Relaxed crystal structures

V5As3 (P63/mcm), relaxed in r2SCAN:
{"group": "P6_3/mcm", "cell": {"a": 7.288, "c": 4.961}, "sites": [["V", "4d", "1/3", "2/3", 0], ["V", "6g", 0.2537, 0, 0.25], ["As", "6g", 0.6161, 0, 0.25]]}
